Relaxed surfaces of Ta5Si11 (C222)

Miller indices refer to the conventional cell with roughly a = 4.8 Å, b = 8.3 Å, c = 34.9 Å. A slab's termination, or an adsorbate's site, needn't be the most stable one. Unless it was free, the lattice is the bulk crystal's, which may come from another functional.

A (001) slab (66 Si and 30 Ta atoms), relaxed in r2SCAN with the first 78 atoms held:
96
Lattice="4.7823 0 0 -0.0084 8.2784 0 0 0 49.8564" pbc="T T F"
Ta 0 0 11.803
Si 2.309 1.411 11.819
Si 0.077 2.729 11.819
Ta 2.387 4.139 11.803
Si 4.696 5.55 11.819
Si 2.464 6.868 11.819
Si 1.196 0.756 13.999
Ta 3.585 2.07 13.996
Si 1.191 3.384 13.999
Si 3.583 4.895 13.999
Ta 1.189 6.209 13.996
Si 3.578 7.523 13.999
Ta 2.391 0 16.187
Si 0.057 1.415 16.185
Si 2.33 2.724 16.185
Ta -0.004 4.139 16.187
Si 2.444 5.554 16.185
Si 4.716 6.863 16.185
Ta 0 0 18.372
Si 2.329 1.415 18.371
Si 0.058 2.724 18.371
Ta 2.387 4.139 18.372
Si 4.716 5.554 18.371
Si 2.445 6.864 18.371
Si 1.195 0.759 20.557
Ta 3.585 2.07 20.557
Si 1.192 3.38 20.557
Si 3.582 4.898 20.557
Ta 1.189 6.209 20.557
Si 3.579 7.52 20.557
Ta 2.391 0 22.743
Si 0.058 1.414 22.742
Si 2.329 2.725 22.742
Ta -0.004 4.139 22.743
Si 2.445 5.553 22.742
Si 4.715 6.865 22.742
Ta 0 0 24.928
Si 2.33 1.414 24.928
Si 0.057 2.725 24.928
Ta 2.387 4.139 24.928
Si 4.717 5.554 24.928
Si 2.444 6.864 24.928
Si 1.194 0.759 27.115
Ta 3.585 2.07 27.114
Si 1.193 3.38 27.115
Si 3.581 4.898 27.115
Ta 1.189 6.209 27.114
Si 3.579 7.52 27.115
Ta 2.391 0 29.299
Si 0.058 1.414 29.3
Si 2.329 2.725 29.3
Ta -0.004 4.139 29.299
Si 2.445 5.554 29.3
Si 4.716 6.864 29.3
Ta 0 0 31.485
Si 2.329 1.414 31.485
Si 0.058 2.725 31.485
Ta 2.387 4.139 31.485
Si 4.716 5.554 31.485
Si 2.445 6.864 31.485
Si 1.196 0.758 33.672
Ta 3.585 2.07 33.669
Si 1.191 3.381 33.672
Si 3.583 4.898 33.672
Ta 1.189 6.209 33.669
Si 3.578 7.52 33.672
Ta 2.391 0 35.86
Si 0.055 1.414 35.858
Si 2.332 2.725 35.858
Ta -0.004 4.139 35.86
Si 2.442 5.553 35.858
Si 4.719 6.864 35.858
Si 2.323 1.434 38.037
Si 0.064 2.705 38.037
Si 4.71 5.573 38.037
Si 2.451 6.845 38.037
Ta 0 0 38.054
Ta 2.387 4.139 38.054
Si 4.433 3.814 6.845
Si 2.116 4.114 7.693
Si 3.498 1.877 7.86
Si 2.296 5.622 9.543
Si 0.087 6.853 9.534
Si 0.201 1.259 9.583
Ta 4.771 4.089 9.566
Ta 2.486 0.023 9.682
Si 2.226 2.714 9.698
Si 1.322 0.606 40.192
Ta 3.624 2.021 40.248
Ta 1.148 6.261 40.248
Si 3.448 7.677 40.191
Si 1.121 3.644 40.251
Si 3.649 4.639 40.251
Si 1.291 2.151 41.992
Si 3.482 6.134 41.99
Si 4.779 0.005 42.182

A (205) slab (165 Si and 75 Ta atoms), relaxed in r2SCAN with the first 93 atoms held:
240
Lattice="8.2856 0 0 -4.1428 36.941 0 0 0 26.8832" pbc="T T F"
Ta -2.071 26.732 11.6
Si 3.407 26.681 11.567
Si 0.735 26.712 11.657
Si -0.657 33.669 11.691
Ta 2.071 33.691 11.747
Si 7.63 3.706 11.832
Si -3.486 33.708 11.804
Ta 2.071 3.726 11.888
Si 4.798 3.744 11.944
Si 3.487 10.684 11.971
Ta 6.214 10.703 12.028
Si -1.296 29.167 12.016
Si 1.296 29.176 12.041
Ta 4.143 29.156 12.034
Si 0.656 10.723 12.085
Si -0.659 17.663 12.114
Ta 2.071 17.684 12.167
Si 4.802 17.7 12.223
Si -2.832 36.144 12.171
Ta 0 36.145 12.171
Si 2.832 36.144 12.171
Ta 0 6.18 12.311
Si 2.831 6.18 12.311
Si 5.454 6.18 12.311
Si 0.659 31.601 12.4
Si 0.656 1.638 12.538
Si -1.311 13.158 12.451
Si 1.311 13.158 12.452
Ta 4.143 13.157 12.452
Ta -2.071 31.618 12.455
Si 3.484 31.639 12.509
Ta 6.214 1.658 12.594
Ta 0 20.146 12.588
Si 2.847 20.134 12.606
Si 5.439 20.126 12.581
Si 3.487 1.677 12.651
Ta 2.071 8.635 12.735
Si 4.798 8.616 12.678
Si -0.656 8.655 12.791
Si 0.657 15.594 12.818
Si 3.486 15.632 12.932
Ta 6.214 15.611 12.876
Ta 2.071 22.57 13.022
Si 4.878 22.59 12.965
Si -0.735 22.621 13.055
Si 0 25.037 13.442
Si 2.913 25.037 13.442
Si 5.373 25.037 13.442
Si -0.735 27.453 13.828
Ta 2.071 27.504 13.861
Si 4.878 27.484 13.918
Si 3.486 34.442 13.952
Ta -2.071 34.464 14.007
Si 3.487 4.478 14.092
Ta 6.214 4.498 14.148
Si 0.657 34.48 14.065
Si 0.656 4.517 14.205
Si -0.656 11.456 14.232
Ta 2.071 11.475 14.289
Si 4.799 11.495 14.345
Si -2.847 29.949 14.302
Ta 0 29.929 14.295
Si 2.847 29.94 14.277
Si 3.484 18.435 14.374
Ta 6.214 18.456 14.428
Si -1.311 36.916 14.432
Si 1.311 36.916 14.431
Ta 4.143 36.917 14.431
Si 0.659 18.473 14.483
Si 1.311 6.953 14.572
Ta 4.143 6.953 14.572
Si 6.974 6.953 14.572
Ta 0 13.929 14.713
Si 2.832 13.93 14.712
Si 5.454 13.93 14.712
Si -3.484 32.374 14.661
Ta 2.071 32.391 14.716
Si 4.799 2.41 14.799
Si 1.296 20.898 14.842
Ta 4.143 20.918 14.849
Si -0.659 32.411 14.77
Ta 2.071 2.43 14.855
Si 7.63 2.449 14.912
Si 0.656 9.389 14.939
Si -1.296 20.907 14.867
Ta 6.214 9.407 14.996
Si 3.487 9.427 15.052
Ta 2.071 16.383 15.136
Si 4.8 16.366 15.079
Si -0.657 16.405 15.192
Si 0.735 23.363 15.226
Ta -2.071 23.342 15.283
Si 3.407 23.393 15.316
Si 3.446 9.114 7.475
Si 0.601 9.253 7.619
Si -0.699 16.091 7.635
Ta 6.179 9.198 7.695
Si 1.6 11.589 7.829
Ta 2.038 16.147 7.825
Si 4.753 16.228 7.751
Si 1.028 23.339 7.761
Si 2.512 4.6 7.902
Ta -0.008 4.666 7.898
Si 5.766 4.757 7.863
Si 6.849 11.665 7.897
Ta 4.222 11.541 7.998
Si 2.747 18.579 8.046
Si 5.71 18.551 8.018
Si 4.825 7.124 8.14
Ta 0.079 18.52 8.142
Si -0.616 7.127 8.18
Si 0.674 14.078 8.226
Ta 2.07 7.138 8.327
Si 3.546 14.078 8.266
Ta 6.202 14.094 8.445
Ta 2.053 20.991 8.581
Si -0.513 21.083 8.623
Si 4.673 21.579 8.669
Si 3.126 23.444 8.783
Si -1.336 26.114 9.057
Si 4.563 26.537 9.234
Si -0.653 23.859 9.431
Si 3.467 32.829 9.448
Ta 1.972 25.775 9.52
Si 0.596 2.912 9.631
Si 3.436 2.877 9.573
Si 0.591 32.984 9.609
Ta 6.189 2.995 9.744
Si -0.642 9.927 9.716
Si 2.603 28.347 9.714
Si -2.605 28.571 9.659
Ta -2.092 32.927 9.671
Ta 2.066 9.914 9.803
Si 1.563 35.387 9.822
Si 4.777 9.934 9.858
Si 3.5 16.892 9.86
Ta -0.032 28.255 9.87
Si -1.449 35.403 9.878
Ta 4.135 5.376 9.969
Si 6.994 5.436 10.042
Si 0.629 16.887 9.994
Ta 6.209 16.86 9.957
Ta 4.196 35.304 9.983
Si 1.286 5.379 10.054
Ta 0.042 12.409 10.108
Si 2.847 12.387 10.114
Si -0.607 30.819 10.101
Si 4.825 30.839 10.106
Si 4.816 0.868 10.238
Si 5.457 12.363 10.195
Ta 4.171 19.365 10.232
Si 7.66 0.878 10.263
Si -1.328 19.331 10.26
Si 1.299 19.283 10.328
Ta 2.072 30.844 10.28
Ta 2.057 0.891 10.426
Si 0.635 7.829 10.398
Si 3.477 7.857 10.514
Ta 6.209 7.876 10.481
Si 4.769 14.785 10.523
Ta 2.069 14.828 10.602
Si -0.662 14.83 10.667
Si 0.772 21.711 10.687
Ta -1.981 21.795 10.723
Si 3.406 21.808 10.765
Si 3.265 24.234 11.109
Si -2.658 24.286 11.051
Si 0.796 24.187 11.295
Si 0.796 25.887 15.588
Si -2.657 25.785 15.836
Si 3.265 25.838 15.773
Si 3.409 28.265 16.115
Ta -1.98 28.277 16.159
Si 0.774 28.362 16.195
Si -0.66 35.24 16.212
Si 7.639 5.252 16.342
Ta 2.072 35.244 16.282
Ta 2.082 5.247 16.413
Si -3.516 35.289 16.362
Si 4.786 5.298 16.458
Ta 6.193 12.219 16.451
Si 0.676 12.261 16.638
Si 3.51 12.254 16.62
Ta 2.071 19.229 16.604
Si -1.33 30.742 16.623
Si 1.299 30.79 16.555
Si 1.321 0.77 16.688
Ta 4.171 30.708 16.652
Ta 4.183 0.718 16.769
Si 6.997 0.74 16.77
Ta -0.012 7.726 16.837
Si 4.825 19.232 16.78
Si -0.608 19.252 16.781
Si 2.747 7.714 16.947
Si 5.532 7.812 16.94
Ta 4.197 14.776 16.903
Ta -2.074 33.214 16.928
Si 0.63 33.185 16.891
Si 0.653 3.194 17.021
Si -1.454 14.648 17.018
Ta -0.03 21.817 17.012
Si 3.503 33.181 17.025
Ta 6.222 3.225 17.09
Ta 2.03 10.177 17.074
Si 1.576 14.693 17.061
Si 3.524 3.203 17.167
Si 4.711 10.159 17.189
Ta 6.195 17.139 17.213
Si 5.682 21.5 17.227
Si 2.603 21.726 17.17
Si -0.682 10.232 17.25
Si 0.593 17.091 17.271
Si 3.461 17.242 17.44
Ta 1.971 24.296 17.362
Si -0.65 26.215 17.454
Si 4.563 23.534 17.65
Si -1.334 23.959 17.826
Si 3.116 26.629 18.102
Si 4.672 28.486 18.209
Si -0.508 28.989 18.259
Ta 2.056 29.085 18.3
Ta -2.078 35.979 18.434
Ta 6.234 5.909 18.525
Si 3.567 6.005 18.6
Si 3.549 35.997 18.622
Si 0.665 6.015 18.689
Ta 0.079 31.553 18.742
Si 0.681 35.998 18.652
Si 2.749 31.498 18.836
Ta 0.088 1.593 18.881
Si -2.576 31.522 18.868
Si 2.707 1.469 18.977
Si 5.744 1.525 19.033
Si 1.021 26.744 19.132
Si -3.531 33.845 19.133
Ta 2.041 33.928 19.06
Ta 2.069 3.964 19.179
Si -0.695 33.983 19.249
Si 4.759 3.882 19.273
Si 7.639 4.023 19.405
